Relaxed structures: amorphous Ti41Al40Hf19 oxide

A learned potential made each cell by melting and quenching, and DFT then relaxed it at 0 K.

A cell of the glass, with its volume free (Al14Hf7O65Ti15), relaxed in r2SCAN+rVV10:
101
Lattice="10.3714 0 0 0 10.3714 0 0 0 10.3714" pbc="T T T"
O 1.441 6.361 0.032
O 5.635 9.426 0.036
O 9.08 8.849 0.178
Ti 8.696 0.429 0.27
O 2.071 2.353 0.432
O 0.083 4.301 0.384
O 3.516 7.617 0.401
O 4.399 1.399 0.517
Al 1.886 8.264 0.548
O 7.447 4.401 1.027
O 7.273 0.925 1.243
O 7.174 7.19 1.214
Hf 5.276 7.847 1.228
Al 5.624 0.381 1.251
O 1.892 9.923 1.291
Al 3.688 2.933 1.351
O 9.997 1.762 1.512
Ti 9.141 3.461 1.513
O 3.161 4.781 1.681
Ti 0.956 5.658 1.785
Ti 1.406 1.108 1.887
O 9.693 6.376 1.871
Ti 8.68 7.868 1.932
O 1.433 7.631 2.221
Al 6.499 3.924 2.426
O 5.079 2.935 2.55
O 5.328 9.54 2.553
O 8.991 9.712 2.557
O 2.871 2.006 2.762
O 0.213 4.141 2.789
O 7.962 3.134 3.035
O 4.088 7.268 3.045
O 5.8 5.412 3.128
Al 3.863 5.484 3.182
O 1.957 5.735 3.635
O 0.747 0.947 3.677
O 8.162 7.468 3.71
Al 4.685 8.692 3.978
Ti 9.455 0.129 4.07
Ti 1.819 7.688 4.053
Ti 3.917 2.481 4.257
O 3.098 9.371 4.318
O 8.773 5.108 4.501
O 0.64 9.076 4.475
O 3.906 4.323 4.591
Ti 0.272 4.914 4.56
Al 8.357 3.21 4.76
Hf 6.942 6.041 4.764
O 8.356 1.4 5.033
O 0.276 6.791 4.991
Ti 1.814 0.116 5.149
O 5.103 1.476 5.146
O 5.789 7.954 5.09
Al 9.173 7.73 5.203
O 10.069 3.212 5.255
O 2.48 1.935 5.434
O 6.872 3.988 5.453
O 8.823 9.418 5.459
O 2.957 7.173 5.829
O 1.563 4.578 6.049
O 0.377 0.66 6.309
O 7.894 7.072 6.262
Hf 3.371 5.289 6.399
O 5.477 5.757 6.492
Al 5.787 1.166 6.704
Hf 0.934 2.751 6.761
Al 6.472 8.13 6.757
O 2.313 9.593 6.816
O 6.677 10.012 6.8
Hf 8.628 0.492 6.964
Ti 6.06 4.139 7.153
O 7.085 2.288 7.31
O 4.325 3.466 7.374
Ti 3.1 8.102 7.571
O 4.82 8.485 7.709
O 9.322 4.479 7.766
O 9.66 2.073 7.875
O 9.691 9.389 7.954
O 0.021 7.048 8.092
O 4.987 0.797 8.247
O 1.949 1.494 8.25
O 3.14 6.205 8.187
Ti 0.971 10.131 8.246
Al 8.286 3.18 8.438
O 7.19 8.193 8.451
O 1.316 3.839 8.606
O 6.916 4.419 8.747
Al 6.197 9.719 8.746
Ti 10.286 5.504 8.892
Al 8.928 7.946 8.911
O 7.75 0.358 9.042
Hf 3.702 2.079 9.069
O 1.94 8.807 9.129
Ti 0.489 2.536 9.745
O 8.69 6.275 9.665
O 0.228 0.616 9.805
O 8.821 2.633 10.065
O 4.145 3.747 10.053
Hf 3.453 5.652 10.092
Al 7.121 5.655 10.184
O 5.404 6.148 10.297

A cell of the glass, with its volume free (Al14Hf7O63Ti14), relaxed in r2SCAN+rVV10:
98
Lattice="10.4278 0 0 0 10.4278 0 0 0 10.4278" pbc="T T T"
O 3.541 9.106 0.282
Al 0.297 3.535 0.514
Al 8.11 4.108 0.61
O 1.083 9.826 0.566
Hf 6.589 9.517 0.846
O 7.953 7.733 0.89
Hf 9.859 8.372 0.975
O 2.742 1.688 1.218
O 5.409 0.615 1.301
O 9.272 2.658 1.344
O 1.862 6.591 1.477
O 8.416 10.242 1.473
O 5.342 3.135 1.558
Hf 3.757 7.467 1.611
O 4.667 5.848 2.071
O 0.713 3.93 2.201
O 7.538 4.567 2.214
O 5.561 8.545 2.338
Hf 1.922 10.274 2.369
Ti 4.049 2.16 2.541
Al 5.769 4.593 2.486
Al 0.927 5.639 2.693
O 9.755 6.381 2.692
O 0.143 9.09 2.818
Al 10.037 2.663 2.988
O 0.596 1.143 3.193
O 2.864 8.521 3.155
O 3.295 3.487 3.379
O 3.39 0.64 3.505
Al 8.465 5.461 3.497
O 7.035 6.627 3.539
O 8.69 1.542 3.703
O 5.59 1.644 3.921
Ti 6.512 8.285 3.88
Ti 9.699 10.267 3.932
O 9.56 3.951 4.126
O 1.849 5.73 4.161
O 7.709 9.724 4.226
O 5.396 4.493 4.255
Al 3.526 4.968 4.388
Ti 7.132 1.182 4.602
O 4.327 6.603 4.883
Al 3.367 8.162 4.894
O 5.043 9.075 4.894
Ti 4.148 0.598 5.211
O 7.825 5.058 5.223
Ti 6.106 5.765 5.43
O 0.042 9.936 5.48
O 6.822 7.542 5.788
O 2.86 9.766 5.758
Ti 9.209 3.861 5.932
O 3.383 1.945 5.958
O 7.905 2.213 6.042
Al 1.535 5.873 6.033
O 2.014 7.557 5.972
O 2.781 4.583 6.053
O 5.979 0.525 6.202
O 10.256 5.4 6.331
O 0.336 2.705 6.424
Al 2.166 3.037 6.493
Ti 6.127 9.005 6.576
Ti 1.279 9.128 6.791
O 5.819 5.205 7.185
O 7.767 9.694 7.309
O 10.291 8.019 7.428
Ti 7.364 1.174 7.545
O 8.396 4.378 7.742
O 4.951 8.454 7.688
O 1.114 0.201 8.018
Al 0.385 1.831 8.086
O 6.129 2.437 8.096
O 1.981 2.767 8.193
O 1.41 5.797 8.168
Al 8.927 8.762 8.224
O 9.038 1.471 8.261
Hf 9.797 5.946 8.332
Ti 6.668 4.21 8.374
O 2.518 8.689 8.46
O 8.149 7.194 8.605
Al 4.138 8.145 9.205
O 3.656 0.976 9.359
O 6.907 0.362 9.584
O 4.369 3.495 9.61
Ti 2.292 10.129 9.557
O 9.337 9.549 9.708
Ti 2.826 2.731 9.826
O 0.383 2.005 9.934
O 3.575 6.631 9.941
O 6.911 5.187 10.019
Ti 1.861 6.073 9.954
Al 7.117 6.919 10.009
O 0.172 7.07 10.021
O 9.579 4.663 10.125
O 5.76 8.012 10.066
Hf 5.555 1.895 10.225
O 7.44 2.717 10.201
Hf 8.878 1.111 10.364
O 1.849 4.271 10.393

A cell of the glass, with its volume free (Al14Hf6O63Ti15), relaxed in r2SCAN+rVV10:
98
Lattice="10.4627 0 0 0 10.4627 0 0 0 10.4627" pbc="T T T"
O 9.362 0.34 0.086
O 4.585 1.741 0.44
O 6.135 9.973 0.447
O 2.243 3.169 0.459
O 4.551 4.547 0.52
Al 8.937 9.154 0.602
Al 0.322 6.67 0.734
O 5.39 7.209 0.702
O 9.726 3.748 0.826
O 0.049 8.439 0.922
Ti 1.737 9.406 1.203
O 2.371 0.595 1.274
Hf 8.71 1.986 1.356
O 1.608 5.606 1.49
Ti 8.067 5.127 1.633
Hf 4.099 3.125 1.748
Ti 0.861 3.645 1.76
O 2.663 8.055 1.866
O 6.838 1.413 1.982
O 9.591 6.226 2.159
O 8.181 9.42 2.21
O 0.207 2.02 2.283
Al 6.475 10.122 2.25
Al 5.483 7.002 2.454
O 7.864 3.554 2.57
O 6.963 6.076 2.616
Al 2.612 6.521 2.75
O 2.5 3.174 2.948
O 5.487 8.706 2.877
O 4.228 5.912 3.123
O 0.656 9.957 3.183
O 8.815 1.204 3.45
O 4.933 2.782 3.58
O 0.147 4.198 3.57
Ti 9.374 9.699 3.676
O 6.078 0.28 3.927
Ti 10.125 6.108 3.944
Hf 6.948 2.185 4.056
Ti 10.203 2.472 4.146
O 3.323 0.447 4.181
O 1.483 6.564 4.152
O 9.591 7.951 4.338
Ti 4.639 9.642 4.393
O 3.391 8.228 4.465
Al 1.645 0.075 4.55
Ti 3.241 2.625 4.635
O 1.27 1.782 4.968
O 6.608 4.119 5.077
O 8.817 2.923 5.235
O 3.31 4.284 5.203
Ti 5.057 5.166 5.155
O 9.095 5.692 5.329
O 5.604 6.884 5.341
O 9.141 10.158 5.434
Ti 2.148 7.736 5.662
O 1.258 9.303 5.765
O 6.859 1.254 6.034
Al 8.142 4.389 5.981
O 4.97 9.694 6.24
O 4.244 2.051 6.257
Hf 9.526 8.217 6.455
O 7.482 8.628 6.629
O 0.751 6.958 6.787
Ti 7.995 0.154 6.966
O 4.972 4.964 6.958
Al 5.326 0.814 7.1
O 3.323 7.667 7.13
Hf 5.658 7.882 7.052
Al 4.59 3.342 7.439
O 8.123 4.368 7.72
O 8.826 1.599 7.941
O 9.013 6.85 7.853
O 9.633 9.645 7.907
O 5.989 2.526 8.167
O 6.663 0.004 8.296
Ti 0.263 6.12 8.422
Al 7.71 2.886 8.476
O 1.158 4.561 8.606
O 4.355 0.701 8.657
O 3.39 3.227 8.697
O 6.341 6.766 8.703
Al 9.991 0.615 8.863
O 1.065 1.321 8.906
Ti 3.086 7.889 8.949
O 4.772 8.586 8.931
O 3.751 6.1 9.299
Al 8.043 6.431 9.278
Ti 2.667 4.558 9.633
O 1.385 7.016 9.59
Ti 5.931 1.092 9.831
Hf 2.754 1.194 9.799
O 2.36 9.44 9.828
O 9.635 6.004 10.033
O 7.48 2.262 10.121
Al 5.421 5.797 10.08
Al 6.129 8.402 10.082
O 7.898 8.095 10.156
O 7.167 5.242 10.435

A cell of the glass, with its volume free (Al14Hf7O63Ti14), relaxed in r2SCAN+rVV10:
98
Lattice="10.5557 0 0 0 10.5557 0 0 0 10.5557" pbc="T T T"
Ti 2.527 5.887 0.138
O 8.289 7.234 0.094
O 0.717 6.687 0.241
Hf 4.691 1.936 0.441
Ti 8.878 2.376 0.4
O 8.016 4.09 0.351
Ti 6.456 4.86 0.495
O 5.28 8.515 0.471
O 9.426 0.368 0.58
Ti 1.546 2.792 0.667
O 4.309 5.348 0.855
O 3.919 10.518 0.887
O 2.035 4.476 1.312
O 2.866 7.344 1.256
O 6.55 6.376 1.694
O 6.07 1.119 1.814
Ti 4.699 7.024 1.81
Al 1.03 7.593 1.838
Al 10.135 9.944 1.821
O 0.821 1.534 1.917
O 5.756 3.609 1.87
Al 8.027 7.559 1.869
O 1.318 9.411 1.908
O 3.3 2.291 1.976
O 9.782 8.182 2.023
Ti 5.618 9.845 2.01
O 7.262 9.176 2.072
O 8.646 2.315 2.245
Hf 2.535 0.393 2.45
Hf 3.901 4.143 2.719
O 5.01 8.294 3.092
O 1.113 6.485 3.218
Hf 6.82 2.505 3.367
O 4.246 6.027 3.387
O 4.22 10.507 3.416
O 9.667 10.355 3.476
O 8.201 7.156 3.646
Hf 10.233 1.826 3.753
O 10.505 3.808 3.928
O 1.619 0.917 4.209
O 4.911 3.054 4.224
O 2.605 4.032 4.311
Ti 1.094 5.096 4.34
Ti 9.231 8.65 4.355
O 7.332 4.28 4.501
O 6.49 0.814 4.555
O 8.418 2.216 4.672
Al 7.521 5.99 4.738
Ti 4.626 7.345 4.832
Al 4.97 0.048 4.975
O 6.039 6.525 5.489
O 10.313 7.916 5.499
O 8.102 9.401 5.542
O 5.232 9.031 5.652
Ti 7.979 0.705 5.791
O 10.06 1.065 5.815
Al 2.06 0.66 5.877
O 3.807 0.936 5.884
Hf 3.694 3.02 5.868
O 3.27 7.202 5.927
Al 8.098 3.711 6.121
O 8.728 5.878 6.055
O 1.081 5.492 6.175
O 1.809 2.283 6.641
O 3.706 4.801 6.795
Al 10.361 6.613 6.754
O 1.572 9.887 6.786
O 7.557 2.176 6.91
O 9.663 3.544 6.993
Al 6.154 8.923 7.135
O 6.663 0.064 7.225
Al 2.52 6.173 7.164
Ti 0.015 2.069 7.27
O 5.066 2.753 7.414
O 6.954 4.629 7.358
Al 7.889 6.075 7.668
O 1.231 7.325 7.81
O 7.242 7.685 7.765
Ti 6.395 1.591 8.308
Hf 5.117 4.633 8.262
Ti 1.232 9.113 8.326
O 10.138 0.738 8.445
O 9.501 6.287 8.364
O 5.144 8.673 8.574
O 3.147 5.761 8.96
O 5.096 0.694 9.395
O 10.16 8.876 9.371
O 2.589 9.348 9.396
O 6.217 5.962 9.465
Al 9.099 10.358 9.517
O 7.767 1.672 9.578
O 7.537 9.543 9.575
Ti 6.693 8.02 9.664
O 5.544 3.425 9.835
Al 9.86 7.185 9.835
Al 4.263 9.648 9.813
O 2.807 2.351 10.072
O 10.492 2.99 10.362

A cell of the glass, with its volume free (Al14Hf7O63Ti14), relaxed in r2SCAN+rVV10:
98
Lattice="10.1893 0 0 0 10.1893 0 0 0 10.1893" pbc="T T T"
Ti 4.97 4.601 0.089
O 5.654 8.955 0.109
Hf 7.808 2.25 0.253
Ti 0.456 4.79 0.292
Ti 2.552 2.742 0.359
O 8.32 0.105 0.511
O 0.645 2.866 0.547
O 2.272 4.78 0.72
Al 4.596 7.552 0.833
O 2.901 8.057 0.825
O 6.386 3.74 0.863
Ti 8.301 6.257 0.936
O 0.584 8.595 0.966
O 6.18 1.371 1.276
O 8.184 7.913 1.396
O 4.036 3.485 1.599
O 2.364 1.616 1.743
O 4.646 5.906 1.734
Ti 6.262 9.737 1.768
O 8.789 2.758 1.931
O 9.728 5.144 1.858
Ti 9.354 9.294 1.978
O 0.097 0.675 2.344
Al 5.506 2.708 2.278
Al 1.817 8.229 2.277
Al 3.178 5.038 2.386
O 7.289 5.623 2.388
Ti 0.459 2.338 2.491
O 5.478 8.053 2.506
O 4.603 0.042 2.593
O 2.183 6.57 2.898
O 7.69 9.781 3.056
Al 3.099 0.959 3.18
Hf 8.379 4.149 3.412
O 1.916 4.204 3.432
O 0.215 8.342 3.368
O 2.53 9.42 3.546
O 6.739 2.876 3.568
Hf 5.744 6.291 3.622
O 4.408 2.112 3.856
O 4.319 4.831 3.964
O 9.822 2.896 4.159
O 1.918 1.839 4.311
Ti 1.232 5.825 4.33
Ti 4.417 9.109 4.252
O 9.565 5.698 4.424
O 9.602 0.242 4.747
O 7.124 7.665 4.742
O 4.376 7.375 4.761
O 5.811 0.069 4.892
Al 6.056 1.894 4.91
O 7.062 5.143 4.891
Hf 3.237 3.439 5.026
Ti 0.652 8.936 5.127
Hf 7.795 9.663 5.127
Al 0.381 1.627 5.294
O 1.668 7.344 5.484
Ti 8.378 6.605 5.649
O 7.549 1.441 5.877
O 1.906 4.821 5.877
O 9.248 8.267 5.89
O 3.648 9.408 5.946
O 5.477 3.158 6.1
O 1.27 0.159 6.215
Al 6.313 4.712 6.511
O 3.295 2.369 6.78
O 10.091 2.36 6.812
O 4.769 5.807 6.756
Hf 3.563 7.459 6.767
O 7.939 3.963 7.112
O 9.713 5.936 7.076
O 7.234 6.282 7.147
Al 8.249 2.231 7.295
Hf 2.847 0.483 7.436
Al 1.163 5.375 7.389
O 5.28 8.081 7.729
Ti 5.095 2.58 7.971
O 7.535 9.603 7.983
O 4.814 0.678 8.13
O 2.097 6.644 8.129
Al 5.802 6.452 8.283
Ti 8.499 5.321 8.372
O 2.817 8.919 8.424
Al 0.519 2.412 8.496
O 5.797 4.457 8.462
O 6.81 2.113 8.551
O 0.982 4.114 8.585
Al 5.88 9.487 8.567
O 0.148 9 8.699
O 9.173 1.536 8.85
O 1.953 1.523 9.016
Al 8.889 9.911 9.026
O 4.009 3.131 9.378
Ti 1.515 8.079 9.402
O 7.277 6.319 9.558
O 4.665 6.39 9.627
O 8.741 4.055 9.719
O 9.904 6.307 9.723

A cell of the glass, with its volume free (Al14Hf6O63Ti15), relaxed in r2SCAN+rVV10:
98
Lattice="10.2005 0 0 0 10.2005 0 0 0 10.2005" pbc="T T T"
Al 1.501 6.957 0.12
O 9.404 0.788 0.419
O 4.063 1.45 0.417
Ti 8.809 5.326 0.455
O 0.939 8.549 0.6
O 6.854 1.844 0.738
O 7.708 6.86 0.73
Ti 7.825 0.138 0.902
Al 0.185 2.235 0.923
O 1.526 3.558 1.094
O 7.153 4.263 1.09
O 4.402 4.043 1.211
O 2.649 6.218 1.229
O 5.113 7.039 1.177
O 1.306 0.884 1.627
O 6.232 9.226 1.638
O 3.266 9.337 1.656
O 8.907 8.939 1.864
Ti 2.693 4.551 2.082
Hf 3.256 1.169 2.217
Hf 5.688 5.336 2.153
O 9.314 5.673 2.208
O 9.397 2.843 2.28
Ti 3.704 7.754 2.409
Ti 7.482 2.73 2.474
Ti 8.366 7.325 2.54
Hf 0.797 9.209 2.546
O 7.397 0.95 2.95
O 2 7.711 3.208
O 3.187 2.92 3.275
O 5.998 3.531 3.346
O 1.388 5.076 3.348
Ti 6.17 9.743 3.314
O 4.071 5.807 3.401
O 7.057 6.168 3.496
O 4.762 0.899 3.671
Ti 9.965 4.037 3.655
O 9.881 7.668 3.774
O 4.576 8.704 3.829
O 9.851 0.137 3.891
O 2.237 0.163 3.975
O 7.437 8.537 4.087
O 8.25 3.658 4.211
Al 1.037 6.556 4.295
O 0.678 2.733 4.562
Ti 4.266 2.711 4.844
Al 0.905 0.929 4.888
Al 3.753 9.996 4.961
Al 6.731 3.921 5.071
Al 7.089 6.866 5.146
Ti 9.102 9.049 5.132
O 10.067 5.359 5.221
O 5.035 4.34 5.496
Ti 3.676 5.682 5.531
O 6.318 2.266 5.625
O 2.142 6.833 5.648
O 5.466 7.176 5.596
O 3.631 1.412 5.84
O 2.677 4.074 5.778
O 0.6 9.29 5.943
O 8.502 7.44 6.07
O 8.408 0.118 6.227
O 7.263 5.25 6.233
Al 1.158 3.307 6.279
O 3.482 8.946 6.414
O 0.876 1.533 6.585
O 5.94 9.672 6.571
Ti 9.336 5.881 6.903
Ti 5.14 8.155 7.096
Hf 6.774 1.231 7.184
O 4.079 6.259 7.208
Al 9.78 0.576 7.31
Hf 1.784 8.301 7.354
O 0.006 3.966 7.526
O 0.316 6.898 7.588
O 8.63 1.691 8.022
Al 6.564 5.256 8.002
O 6.853 3.352 8.254
O 6.371 7.091 8.314
Al 8.665 3.397 8.444
O 0.124 9.52 8.401
O 5.209 1.439 8.479
O 8.306 5.298 8.599
O 2.548 4.221 8.729
Al 3.546 5.593 8.725
O 2.535 9.915 8.764
O 2.552 7.112 8.936
O 5.172 4.92 9.112
O 4.864 8.896 9.11
Al 4.118 0.286 9.245
O 1.073 1.933 9.447
Al 1.02 3.917 9.417
O 7.396 9.406 9.61
Ti 1.031 0.112 9.761
Hf 5.471 2.981 9.917
O 9.449 3.494 10.034
O 0.36 5.658 10.013
Ti 6.234 8.005 9.965
